Relaxed structures: P63/mmc Ti2AlC(0001) on I41/a BaAu2O4(110)

12 cells of Ti2AlC(0001) on 2 of BaAu2O4(110), with [1-210] along [1-10]; the film is strained by −0.8% and −2.7% in the plane and +1.0% along its normal. The learned potential PET-MAD placed the film on the substrate, for up to three pairs of terminations. DFT then relaxed up to 6 Å on each side of the interface, with the rest of the substrate held and the rest of the film rigid, and the same atoms of each slab alone.

The interface (24 Al, 32 Au, 16 Ba, 24 C, 64 O and 48 Ti atoms), relaxed in r2SCAN+rVV10:
208
Lattice="6.0173 6.8096 0 -7.7062 6.8096 0 0 0 44.8" pbc="T T F"
Au -3.743 5.536 7.011
Au 3.119 5.536 7.011
O -2.94 7.416 7.113
O 3.922 7.416 7.113
O -3.2 3.666 7.243
O -4.045 10.476 7.243
Ba -0.747 3.21 7.641
Ba -1.591 10.02 7.641
O -5.35 4.972 8.117
O 1.512 4.972 8.117
O -0.913 5.922 8.293
O -1.758 12.731 8.293
Au -6.052 6.715 8.869
Au 0.81 6.715 8.869
Au -2.561 6.786 9.018
Au 4.301 6.786 9.018
O 0.833 1.652 9.424
O -0.011 8.461 9.424
O -4.341 7.506 9.641
O 2.521 7.506 9.641
Ba 2.927 3.365 9.893
Ba 2.083 10.174 9.893
O -1.134 3.297 10.361
O -1.978 10.106 10.361
O -2.459 5.716 10.725
O 4.402 5.716 10.725
Au -0.221 1.679 11.14
Au -1.065 8.489 11.14
Au -0.637 5.074 11.184
Au -1.482 11.883 11.184
O 1.195 4.465 11.719
O 0.35 11.274 11.719
O -6.995 6.878 11.913
O -0.133 6.878 11.913
Ba -4.275 6.81 12.285
Ba 2.586 6.81 12.285
O -4.699 9.487 12.67
O 2.162 9.487 12.67
O -1.312 1.673 12.831
O -2.156 8.483 12.831
Au -2.138 3.405 13.421
Au 1.293 3.405 13.421
Au -2.982 10.214 13.421
Au 0.449 10.214 13.421
O -2.964 5.136 14.01
O 3.898 5.136 14.01
O -0.42 4.132 14.171
O -1.265 10.942 14.171
Ba 0 0 14.557
Ba -0.844 6.81 14.557
O -4.997 6.718 14.942
O 1.865 6.718 14.942
O 1.4 2.309 15.103
O 0.555 9.119 15.103
Au -4.064 5.107 15.693
Au 2.798 5.107 15.693
Au -4.486 8.512 15.693
Au 2.375 8.512 15.693
O -2.666 7.905 16.282
O 4.195 7.905 16.282
O -3.132 3.496 16.443
O -3.976 10.306 16.443
Ba -0.422 3.405 16.829
Ba -1.267 10.214 16.829
O -0.846 6.082 17.214
O -1.691 12.892 17.214
O -5.165 5.078 17.375
O 1.697 5.078 17.375
Au -5.991 6.81 17.965
Au -2.56 6.81 17.965
Au 0.871 6.81 17.965
Au 4.302 6.81 17.965
O 0.889 1.731 18.554
O 0.045 8.541 18.554
O -4.273 7.537 18.715
O 2.588 7.537 18.715
Ba 2.941 3.398 19.161
Ba 2.123 10.198 19.167
O -2.101 9.996 19.514
O -2.365 5.631 19.599
O 4.36 5.63 19.583
O -1.17 3.185 19.671
Au -1.497 11.787 20.13
Au -0.567 4.988 20.246
Au -1.069 8.45 20.225
Au -0.157 1.564 20.284
O -6.797 6.767 20.611
O -0.02 6.838 20.887
O 0.244 11.266 20.905
O 1.15 4.352 21.094
Ba -4.217 6.769 21.098
Ba 2.671 6.858 21.34
O -2.263 8.435 21.833
O 2.352 9.498 21.758
O -1.05 1.05 22.068
O -5.323 8.397 22.623
Au 0.438 9.461 22.664
Au 0.847 3.921 23.047
Ba -6.908 6.308 23.048
Ba -1.31 6.404 23.043
Au -3.003 3.61 23.362
Au -1.838 9.457 23.874
Au -4.462 9.532 24.091
Au -1.428 1.517 24.193
O 0.552 3.74 25.146
O -2.376 4.372 25.207
O 2.623 6.001 25.214
O -0.317 6.608 25.31
O -3.267 7.026 25.276
O -6.183 7.553 25.304
O -2.094 12.202 25.264
O 0.585 9.961 25.396
Ti 3.903 4.84 26.181
Ti -0.049 0.216 26.331
Ti 1.784 2.545 26.262
Ti -1.029 3.182 26.299
Ti 0.996 5.427 26.26
Ti 3.023 7.546 26.305
Ti 0.024 8.256 26.289
Ti -2.918 8.727 26.289
Ti -0.911 11.006 26.283
Ti -3.911 3.739 26.353
Ti -1.956 5.993 26.373
Ti -4.843 6.649 26.36
C 0.234 1.995 27.527
C -2.675 2.562 27.507
C 2.253 4.251 27.484
C 4.248 6.502 27.524
C 1.332 7.114 27.514
C -4.54 8.236 27.54
C -2.539 10.493 27.49
C -0.665 4.835 27.571
C -3.594 5.399 27.598
C -6.538 5.935 27.566
C -1.599 7.68 27.557
C 0.397 9.936 27.778
Ti -4.169 9.941 28.643
Ti -1.398 1.418 28.667
Ti 0.625 3.694 28.686
Ti -2.302 4.25 28.727
Ti -5.252 4.853 28.711
Ti 2.6 5.938 28.69
Ti -0.293 6.538 28.715
Ti -3.238 7.101 28.745
Ti -6.188 7.663 28.729
Ti 1.721 8.781 28.691
Ti -1.267 9.365 28.701
Ti -2.185 12.186 28.701
Al -0.101 0.274 30.974
Al 1.905 2.544 30.974
Al -1.025 3.111 30.974
Al -3.954 3.679 30.974
Al 3.911 4.814 30.974
Al 0.981 5.381 30.974
Al -1.948 5.948 30.974
Al -4.878 6.516 30.974
Al 2.987 7.651 30.974
Al 0.058 8.218 30.974
Al -2.872 8.786 30.974
Al -0.866 11.056 30.974
Ti -1.387 1.413 33.236
Ti 0.618 3.683 33.236
Ti -2.311 4.25 33.236
Ti -5.241 4.818 33.236
Ti 2.624 5.953 33.236
Ti -0.305 6.52 33.236
Ti -3.235 7.087 33.236
Ti -6.164 7.655 33.236
Ti 1.7 8.79 33.236
Ti -1.229 9.357 33.236
Ti -4.158 9.925 33.236
Ti -2.153 12.195 33.236
C 0.256 1.982 34.397
C -2.673 2.55 34.397
C 2.262 4.252 34.397
C -0.667 4.82 34.397
C -3.597 5.387 34.397
C -6.526 5.955 34.397
C 4.268 6.522 34.397
C 1.338 7.09 34.397
C -1.591 7.657 34.397
C -4.52 8.225 34.397
C 0.415 9.927 34.397
C -2.515 10.494 34.397
Ti -0.106 0.282 35.573
Ti 1.899 2.552 35.573
Ti -1.03 3.12 35.573
Ti -3.959 3.687 35.573
Ti 3.905 4.822 35.573
Ti 0.976 5.39 35.573
Ti -1.954 5.957 35.573
Ti -4.883 6.524 35.573
Ti 2.982 7.66 35.573
Ti 0.052 8.227 35.573
Ti -2.877 8.794 35.573
Ti -0.872 11.064 35.573
Al -1.394 1.424 37.823
Al 0.612 3.694 37.823
Al -2.318 4.261 37.823
Al -5.247 4.829 37.823
Al 2.618 5.964 37.823
Al -0.312 6.531 37.823
Al -3.241 7.098 37.823
Al -6.171 7.666 37.823
Al 1.694 8.801 37.823
Al -1.236 9.368 37.823
Al -4.165 9.936 37.823
Al -2.159 12.206 37.823

The strained slab of P63/mmc Ti2AlC(0001) alone (24 Al, 24 C and 48 Ti atoms), relaxed in r2SCAN+rVV10:
96
Lattice="6.0173 6.8096 0 -7.7062 6.8096 0 0 0 25.6" pbc="T T F"
Ti -0.143 0.299 7.072
Ti 1.863 2.569 7.072
Ti -1.067 3.136 7.072
Ti -3.996 3.704 7.072
Ti 3.868 4.839 7.072
Ti 0.939 5.406 7.072
Ti -1.991 5.974 7.072
Ti -4.92 6.541 7.072
Ti 2.945 7.676 7.072
Ti 0.015 8.244 7.072
Ti -2.914 8.811 7.072
Ti -0.909 11.081 7.072
C 0.222 1.998 8.216
C -2.708 2.565 8.216
C 2.228 4.268 8.216
C -0.702 4.835 8.216
C -3.631 5.402 8.216
C -6.561 5.97 8.216
C 4.234 6.537 8.216
C 1.304 7.105 8.216
C -1.625 7.672 8.216
C -4.555 8.24 8.216
C 0.38 9.942 8.216
C -2.549 10.51 8.216
Ti -1.419 1.427 9.398
Ti 0.587 3.697 9.398
Ti -2.343 4.264 9.398
Ti -5.272 4.832 9.398
Ti 2.592 5.966 9.398
Ti -0.337 6.534 9.398
Ti -3.267 7.101 9.398
Ti -6.196 7.669 9.398
Ti 1.669 8.804 9.398
Ti -1.261 9.371 9.398
Ti -4.19 9.939 9.398
Ti -2.184 12.209 9.398
Al -0.123 0.281 11.678
Al 1.882 2.551 11.678
Al -1.047 3.118 11.678
Al -3.976 3.686 11.678
Al 3.888 4.821 11.678
Al 0.959 5.388 11.678
Al -1.971 5.956 11.678
Al -4.9 6.523 11.678
Al 2.965 7.658 11.678
Al 0.035 8.226 11.678
Al -2.894 8.793 11.678
Al -0.889 11.063 11.678
Ti -1.41 1.42 13.94
Ti 0.596 3.69 13.94
Ti -2.333 4.258 13.94
Ti -5.263 4.825 13.94
Ti 2.602 5.96 13.94
Ti -0.328 6.527 13.94
Ti -3.257 7.095 13.94
Ti -6.187 7.662 13.94
Ti 1.678 8.797 13.94
Ti -1.251 9.365 13.94
Ti -4.181 9.932 13.94
Ti -2.175 12.202 13.94
C 0.234 1.99 15.102
C -2.696 2.557 15.102
C 2.24 4.26 15.102
C -0.69 4.827 15.102
C -3.619 5.394 15.102
C -6.549 5.962 15.102
C 4.245 6.529 15.102
C 1.316 7.097 15.102
C -1.613 7.664 15.102
C -4.543 8.232 15.102
C 0.392 9.934 15.102
C -2.537 10.502 15.102
Ti -0.129 0.29 16.277
Ti 1.877 2.56 16.277
Ti -1.052 3.127 16.277
Ti -3.982 3.694 16.277
Ti 3.883 4.829 16.277
Ti 0.953 5.397 16.277
Ti -1.976 5.964 16.277
Ti -4.906 6.532 16.277
Ti 2.959 7.667 16.277
Ti 0.03 8.234 16.277
Ti -2.9 8.802 16.277
Ti -0.894 11.072 16.277
Al -1.417 1.431 18.528
Al 0.589 3.701 18.528
Al -2.34 4.269 18.528
Al -5.27 4.836 18.528
Al 2.595 5.971 18.528
Al -0.334 6.538 18.528
Al -3.264 7.106 18.528
Al -6.193 7.673 18.528
Al 1.671 8.808 18.528
Al -1.258 9.376 18.528
Al -4.188 9.943 18.528
Al -2.182 12.213 18.528
